Relaxed structures from a DFT study of these cases:
- F in place of one Rh atom 0.2 Å below the Al/Rh-terminated RhAl(110) surface
- F in place of one Rh atom 2.3 Å below the Al/Rh-terminated RhAl(110) surface
- F in place of one Rh atom 4.3 Å below the Al/Rh-terminated RhAl(110) surface

They can include metastable forms, forms that only their symmetry keeps from distorting, and reference structures, such as a clean host or a free molecule. Many lattices were held, and may come from another functional. Learned potentials proposed many of the starting structures, and made any amorphous part.

A slab (36 Al, 1 F and 35 Rh atoms), relaxed in rev-vdW-DF2 with the first 24 atoms held:
72
Lattice="8.9631 0 0 -2.9877 8.4505 0 0 0 24.1" pbc="T T F"
Rh 4.482 0 5.5
Al 1.992 0.704 5.5
Rh -0.498 1.408 5.5
Al 5.975 2.113 5.5
Rh 3.486 2.817 5.5
Al 0.996 3.521 5.5
Rh -1.494 4.225 5.5
Al 4.979 4.929 5.5
Rh 2.49 5.634 5.5
Al 0 6.338 5.5
Rh -2.49 7.042 5.5
Al 3.984 7.746 5.5
Al 0 0 7.613
Rh 6.473 0.704 7.613
Al 3.984 1.408 7.613
Rh 1.494 2.113 7.613
Al -0.996 2.817 7.613
Rh 5.477 3.521 7.613
Al 2.988 4.225 7.613
Rh 0.498 4.929 7.613
Al -1.992 5.634 7.613
Rh 4.482 6.338 7.613
Al 1.992 7.042 7.613
Rh -0.498 7.746 7.613
Al 1.99 0.705 9.716
Rh 8.464 1.407 9.723
Al 5.976 2.114 9.707
Rh 3.483 2.818 9.713
Al 0.994 3.522 9.717
Rh -1.49 4.228 9.726
Al 4.982 4.931 9.708
Rh 2.489 5.634 9.727
Al 0.001 6.336 9.717
Rh -2.485 7.042 9.718
Al 3.987 7.745 9.708
Rh 1.493 8.449 9.718
Rh 6.476 0.703 11.813
Al 3.979 1.411 11.821
Rh 1.494 2.117 11.822
Al -0.995 2.828 11.841
Rh 5.474 3.524 11.812
Al 2.982 4.228 11.836
Rh 0.498 4.931 11.842
Rh 4.493 6.339 11.822
Al 1.994 7.039 11.836
Rh -0.499 7.741 11.826
Al -2.975 8.442 11.843
Al -1.987 5.635 11.853
Rh 4.484 0.006 13.878
Rh -0.484 1.416 13.884
Al 5.974 2.111 13.929
Rh 3.475 2.825 13.891
Rh -1.461 4.246 13.945
Rh 2.458 5.628 13.921
Al 4.002 7.751 13.944
Al 2.002 0.704 13.957
Al 0.984 3.56 14.038
Al 4.977 4.926 13.954
Al 0.01 6.319 14.022
Rh -2.468 7.028 13.956
Rh 6.488 0.718 15.939
Rh 1.495 2.102 15.946
Rh 5.512 3.483 15.936
Rh 4.438 6.334 15.949
Rh -0.375 7.8 15.955
Al 7.977 2.76 16.074
Al 3.056 4.181 16.087
Al 2.052 7.126 16.069
Al 5.953 8.448 16.134
Al 4.012 1.424 16.162
Al 6.834 5.578 16.183
F -0.972 5.961 17.42

A slab (36 Al, 1 F and 35 Rh atoms), relaxed in rev-vdW-DF2 with the first 24 atoms held:
72
Lattice="8.9631 0 0 -2.9877 8.4505 0 0 0 24.1" pbc="T T F"
Rh 4.482 0 5.5
Al 1.992 0.704 5.5
Rh -0.498 1.408 5.5
Al 5.975 2.113 5.5
Rh 3.486 2.817 5.5
Al 0.996 3.521 5.5
Rh -1.494 4.225 5.5
Al 4.979 4.929 5.5
Rh 2.49 5.634 5.5
Al 0 6.338 5.5
Rh -2.49 7.042 5.5
Al 3.984 7.746 5.5
Al 0 0 7.613
Rh 6.473 0.704 7.613
Al 3.984 1.408 7.613
Rh 1.494 2.113 7.613
Al -0.996 2.817 7.613
Rh 5.477 3.521 7.613
Al 2.988 4.225 7.613
Rh 0.498 4.929 7.613
Al -1.992 5.634 7.613
Rh 4.482 6.338 7.613
Al 1.992 7.042 7.613
Rh -0.498 7.746 7.613
Al 1.99 0.703 9.719
Rh 8.464 1.408 9.72
Al 5.975 2.112 9.709
Rh 3.481 2.816 9.711
Al 0.992 3.523 9.717
Rh -1.492 4.226 9.726
Al 4.98 4.931 9.708
Rh 2.488 5.634 9.724
Al 0.001 6.335 9.718
Rh -2.485 7.043 9.717
Al 3.987 7.747 9.711
Rh 1.495 8.449 9.718
Rh 6.476 0.703 11.821
Al 3.979 1.405 11.825
Rh 1.487 2.117 11.816
Al -0.996 2.817 11.846
Rh 5.468 3.519 11.806
Al 2.982 4.228 11.832
Rh 0.496 4.929 11.842
Al -1.99 5.635 11.846
Rh 4.493 6.343 11.817
Al 1.993 7.039 11.839
Rh -0.496 7.738 11.825
Al 0.006 0.002 11.851
Al 1.992 0.701 13.936
Rh -0.487 1.42 13.915
Al 5.972 2.107 13.943
Rh 3.464 2.814 13.873
Rh -1.479 4.231 13.929
Al 4.98 4.933 13.945
Rh 2.468 5.63 13.915
Rh -2.478 7.035 13.926
Rh 1.496 8.445 13.896
Al 0.978 3.559 14.031
Al 0.013 6.295 14.038
Al 4.002 7.754 13.969
Rh 1.51 2.094 15.935
Rh 5.44 3.497 15.909
Rh -0.488 7.769 15.936
Rh 6.511 0.744 15.964
Rh 4.465 6.321 15.961
Al 3.016 4.192 16.068
Al 2.035 7.121 16.085
Al 4.006 1.407 16.154
Al -0.961 2.876 16.16
Al -1.969 5.613 16.16
Al 5.964 8.433 16.179
F -0.916 4.446 17.236

A slab (36 Al, 1 F and 35 Rh atoms), relaxed in rev-vdW-DF2 with the first 24 atoms held:
72
Lattice="8.9631 0 0 -2.9877 8.4505 0 0 0 24.1" pbc="T T F"
Rh 4.482 0 5.5
Al 1.992 0.704 5.5
Rh -0.498 1.408 5.5
Al 5.975 2.113 5.5
Rh 3.486 2.817 5.5
Al 0.996 3.521 5.5
Rh -1.494 4.225 5.5
Al 4.979 4.929 5.5
Rh 2.49 5.634 5.5
Al 0 6.338 5.5
Rh -2.49 7.042 5.5
Al 3.984 7.746 5.5
Al 0 0 7.613
Rh 6.473 0.704 7.613
Al 3.984 1.408 7.613
Rh 1.494 2.113 7.613
Al -0.996 2.817 7.613
Rh 5.477 3.521 7.613
Al 2.988 4.225 7.613
Rh 0.498 4.929 7.613
Al -1.992 5.634 7.613
Rh 4.482 6.338 7.613
Al 1.992 7.042 7.613
Rh -0.498 7.746 7.613
Al 1.999 0.708 9.725
Rh 8.459 1.408 9.723
Al 5.965 2.102 9.727
Rh 3.48 2.819 9.721
Al 0.99 3.522 9.711
Rh 7.446 4.213 9.697
Al 4.981 4.926 9.7
Rh 2.486 5.633 9.739
Al 0 6.336 9.715
Rh -2.454 7.059 9.689
Al 3.986 7.747 9.717
Rh 1.493 8.445 9.725
Al 0.001 0.002 11.833
Al 3.973 1.42 11.843
Rh 1.484 2.127 11.825
Al 7.946 2.809 11.834
Rh 5.465 3.524 11.822
Rh 0.469 4.914 11.801
Al -1.986 5.636 11.822
Rh 4.544 6.327 11.753
Rh -0.476 7.74 11.847
Rh 6.451 0.669 11.853
Al 2.975 4.261 11.888
Al 2.003 6.995 11.9
F 2.49 6.409 13.789
Rh 4.395 0.141 13.95
Rh 8.452 1.416 13.897
Rh 3.461 2.863 13.901
Rh 7.456 4.227 13.888
Rh 6.449 7.043 13.891
Al 1.955 0.725 13.971
Al 5.97 2.126 13.966
Al 1.013 3.594 13.965
Al 4.935 4.95 13.977
Al -0.025 6.321 13.984
Al 3.972 7.696 13.999
Rh 6.44 0.677 15.963
Rh 1.479 2.156 15.958
Rh 5.465 3.54 15.957
Rh 0.477 4.94 15.994
Rh 4.526 6.358 16.041
Rh -0.493 7.746 15.963
Al 0.006 0.033 16.118
Al 7.939 2.818 16.105
Al 2.979 4.275 16.149
Al -1.994 5.641 16.114
Al 3.958 1.441 16.191
Al 1.988 7.032 16.32

A slab (36 Al, 1 F and 35 Rh atoms), relaxed in rev-vdW-DF2 with the first 24 atoms held:
72
Lattice="8.9631 0 0 -2.9877 8.4505 0 0 0 24.1" pbc="T T F"
Rh 4.482 0 5.5
Al 1.992 0.704 5.5
Rh -0.498 1.408 5.5
Al 5.975 2.113 5.5
Rh 3.486 2.817 5.5
Al 0.996 3.521 5.5
Rh -1.494 4.225 5.5
Al 4.979 4.929 5.5
Rh 2.49 5.634 5.5
Al 0 6.338 5.5
Rh -2.49 7.042 5.5
Al 3.984 7.746 5.5
Al 0 0 7.613
Rh 6.473 0.704 7.613
Al 3.984 1.408 7.613
Rh 1.494 2.113 7.613
Al -0.996 2.817 7.613
Rh 5.477 3.521 7.613
Al 2.988 4.225 7.613
Rh 0.498 4.929 7.613
Al -1.992 5.634 7.613
Rh 4.482 6.338 7.613
Al 1.992 7.042 7.613
Rh -0.498 7.746 7.613
Rh 4.483 0.002 9.713
Al 2.001 0.705 9.726
Rh -0.496 1.407 9.722
Al 5.969 2.111 9.722
Rh 3.482 2.825 9.724
Al 0.994 3.519 9.711
Rh 7.446 4.215 9.699
Al 4.977 4.932 9.713
Rh 2.493 5.632 9.727
Al 0 6.335 9.713
Rh -2.468 7.048 9.708
Al 3.99 7.748 9.712
Rh 6.476 0.693 11.824
Al 3.979 1.429 11.833
Rh 1.495 2.122 11.825
Al 7.956 2.814 11.834
Rh 5.461 3.536 11.828
Rh 0.486 4.913 11.793
Al -1.986 5.63 11.83
Rh 4.491 6.347 11.814
Al 2.006 7.028 11.837
Rh -0.467 7.729 11.843
Al -2.967 8.448 11.836
Al 2.962 4.283 11.92
Rh 4.477 0.114 13.877
Rh -0.493 1.398 13.894
Rh 3.464 2.839 13.904
Rh -1.486 4.219 13.89
Rh -2.465 7.023 13.894
Al 1.993 0.687 13.965
Al 5.988 2.126 13.957
Al 1.008 3.532 13.986
Al 4.924 4.946 13.978
Al 0.075 6.264 13.998
Al 4.024 7.707 13.968
F 2.041 6.192 14.297
Rh 6.445 0.636 15.944
Rh -0.449 7.699 15.949
Rh 1.494 2.085 15.967
Rh 5.467 3.509 15.95
Rh 4.543 6.322 16.012
Al 7.923 2.749 16.133
Rh 0.418 4.793 16.072
Al -1.978 5.608 16.114
Al -2.967 8.437 16.107
Al 3.98 1.393 16.174
Al 2.991 4.187 16.214
Al 2.015 6.916 16.214

A slab (36 Al, 1 F and 35 Rh atoms), relaxed in rev-vdW-DF2 with the first 24 atoms held:
72
Lattice="8.9631 0 0 -2.9877 8.4505 0 0 0 24.1" pbc="T T F"
Rh 4.482 0 5.5
Al 1.992 0.704 5.5
Rh -0.498 1.408 5.5
Al 5.975 2.113 5.5
Rh 3.486 2.817 5.5
Al 0.996 3.521 5.5
Rh -1.494 4.225 5.5
Al 4.979 4.929 5.5
Rh 2.49 5.634 5.5
Al 0 6.338 5.5
Rh -2.49 7.042 5.5
Al 3.984 7.746 5.5
Al 0 0 7.613
Rh 6.473 0.704 7.613
Al 3.984 1.408 7.613
Rh 1.494 2.113 7.613
Al -0.996 2.817 7.613
Rh 5.477 3.521 7.613
Al 2.988 4.225 7.613
Rh 0.498 4.929 7.613
Al -1.992 5.634 7.613
Rh 4.482 6.338 7.613
Al 1.992 7.042 7.613
Rh -0.498 7.746 7.613
Al 2 0.707 9.719
Rh 8.464 1.408 9.72
Al 5.966 2.108 9.718
Rh 3.483 2.819 9.722
Al 0.995 3.522 9.71
Rh 7.454 4.22 9.706
Al 4.975 4.93 9.709
Rh 2.49 5.635 9.73
Al 0.003 6.338 9.709
Rh -2.474 7.049 9.708
Al 3.983 7.747 9.71
Rh 1.496 8.446 9.722
Al 0.008 0.005 11.83
Rh 6.467 0.69 11.824
Rh 1.5 2.126 11.819
Al 7.957 2.815 11.828
Rh 5.457 3.525 11.817
Rh 0.495 4.93 11.809
Al 6.97 5.633 11.822
Rh 4.481 6.342 11.809
Rh -0.479 7.739 11.826
Al 3.987 1.395 11.856
Al 2.969 4.271 11.889
Al 2.007 7.002 11.898
Al 1.987 0.704 13.946
Rh -0.497 1.411 13.879
Al 5.978 2.119 13.945
Rh 3.472 2.831 13.887
Al 1.01 3.575 13.948
Rh 7.458 4.232 13.87
Al 4.917 4.959 13.945
Rh -2.488 7.04 13.869
Rh 1.505 8.43 13.921
Al 0.067 6.313 13.966
Al 3.954 7.692 13.964
Rh 6.467 0.699 15.923
Rh 1.496 2.144 15.929
Rh 5.454 3.544 15.921
Rh 0.489 4.918 15.948
Rh 4.485 6.342 15.947
Rh -0.498 7.742 15.919
Al 0.015 0.015 16.08
Al 3.975 1.427 16.139
Al 7.942 2.821 16.094
Al 2.969 4.272 16.116
Al 6.961 5.638 16.079
Al 1.999 7.012 16.569
F 1.905 7.258 18.251

A slab (36 Al, 1 F and 35 Rh atoms), relaxed in rev-vdW-DF2 with the first 24 atoms held:
72
Lattice="8.9631 0 0 -2.9877 8.4505 0 0 0 24.1" pbc="T T F"
Rh 4.482 0 5.5
Al 1.992 0.704 5.5
Rh -0.498 1.408 5.5
Al 5.975 2.113 5.5
Rh 3.486 2.817 5.5
Al 0.996 3.521 5.5
Rh -1.494 4.225 5.5
Al 4.979 4.929 5.5
Rh 2.49 5.634 5.5
Al 0 6.338 5.5
Rh -2.49 7.042 5.5
Al 3.984 7.746 5.5
Al 0 0 7.613
Rh 6.473 0.704 7.613
Al 3.984 1.408 7.613
Rh 1.494 2.113 7.613
Al -0.996 2.817 7.613
Rh 5.477 3.521 7.613
Al 2.988 4.225 7.613
Rh 0.498 4.929 7.613
Al -1.992 5.634 7.613
Rh 4.482 6.338 7.613
Al 1.992 7.042 7.613
Rh -0.498 7.746 7.613
Al 1.981 0.72 9.697
Rh -0.497 1.427 9.73
Al 5.967 2.103 9.723
Rh 3.48 2.82 9.729
Rh 7.454 4.223 9.708
Al 4.979 4.924 9.717
Rh 2.514 5.633 9.689
Al -0.002 6.316 9.706
Rh 6.47 7.034 9.726
Al 3.988 7.748 9.719
Rh 1.483 8.426 9.738
Al 0.983 3.574 9.779
Rh 6.476 0.693 11.828
Al 3.993 1.398 11.846
Rh 1.489 2.139 11.822
Al -0.957 2.874 11.849
Rh 5.489 3.505 11.833
Al 6.966 5.594 11.839
Rh 4.461 6.314 11.834
Al 1.992 6.977 11.844
Rh -0.567 7.835 11.775
Al 5.952 8.447 11.839
Al 2.969 4.218 11.855
F 0.577 5.621 12.196
Rh -0.489 1.4 13.893
Rh 3.493 2.792 13.903
Rh 7.435 4.172 13.942
Rh -2.451 7.013 13.875
Rh 1.493 8.388 13.878
Al 2.003 0.684 13.978
Al 5.966 2.082 13.985
Al 1.008 3.496 13.953
Al 5.011 4.907 14.018
Rh 2.614 5.595 14.007
Al 0.009 6.285 13.96
Al 4.012 7.727 13.992
Rh 0.521 4.898 15.933
Rh 6.483 0.685 15.971
Rh 1.51 2.095 15.971
Rh 5.448 3.472 16.023
Rh 4.571 6.35 16.033
Rh -0.481 7.709 15.963
Al 3.981 1.362 16.147
Al -2.956 8.449 16.141
Al -0.988 2.794 16.163
Al 3.007 4.207 16.184
Al -1.962 5.594 16.163
Al 2.017 7.02 16.16

A slab (36 Al, 1 F and 35 Rh atoms), relaxed in rev-vdW-DF2 with the first 24 atoms held:
72
Lattice="8.9631 0 0 -2.9877 8.4505 0 0 0 24.1" pbc="T T F"
Rh 4.482 0 5.5
Al 1.992 0.704 5.5
Rh -0.498 1.408 5.5
Al 5.975 2.113 5.5
Rh 3.486 2.817 5.5
Al 0.996 3.521 5.5
Rh -1.494 4.225 5.5
Al 4.979 4.929 5.5
Rh 2.49 5.634 5.5
Al 0 6.338 5.5
Rh -2.49 7.042 5.5
Al 3.984 7.746 5.5
Al 0 0 7.613
Rh 6.473 0.704 7.613
Al 3.984 1.408 7.613
Rh 1.494 2.113 7.613
Al -0.996 2.817 7.613
Rh 5.477 3.521 7.613
Al 2.988 4.225 7.613
Rh 0.498 4.929 7.613
Al -1.992 5.634 7.613
Rh 4.482 6.338 7.613
Al 1.992 7.042 7.613
Rh -0.498 7.746 7.613
Al 1.992 0.704 9.699
Rh -0.493 1.419 9.72
Al 5.966 2.108 9.714
Rh 3.477 2.821 9.72
Rh 7.456 4.219 9.706
Al 4.98 4.929 9.711
Rh 2.503 5.64 9.706
Rh -2.481 7.038 9.72
Al 3.993 7.751 9.714
Rh 1.489 8.44 9.72
Al 0.982 3.564 9.765
Al 0.014 6.295 9.764
Rh 6.473 0.704 11.817
Al 3.987 1.41 11.835
Rh 1.496 2.103 11.795
Al -1 2.835 11.824
Rh 5.479 3.52 11.815
Al 2.98 4.243 11.826
Al -1.984 5.616 11.826
Rh 4.48 6.338 11.815
Al 1.996 7.024 11.824
Rh -0.5 7.757 11.795
Al 5.973 8.449 11.835
F 0.5 4.933 12.617
Rh -0.495 1.435 13.877
Rh 3.456 2.83 13.875
Al 0.993 3.528 13.923
Al 0.003 6.33 13.923
Rh -2.459 7.028 13.875
Rh 1.491 8.423 13.877
Al 1.992 0.704 13.962
Al 5.936 2.095 13.982
Rh 7.34 4.169 13.957
Al 4.98 4.929 14.006
Rh 2.62 5.689 13.958
Al 4.023 7.763 13.982
Rh 1.487 2.127 15.95
Rh 0.498 4.929 15.907
Rh -0.491 7.732 15.95
Rh 6.473 0.704 15.965
Rh 5.403 3.487 16.021
Rh 4.556 6.372 16.021
Al 0.022 0.019 16.133
Al 3.961 1.389 16.133
Al 7.953 2.821 16.149
Al 2.006 7.038 16.148
Al 2.978 4.243 16.154
Al -1.982 5.615 16.154
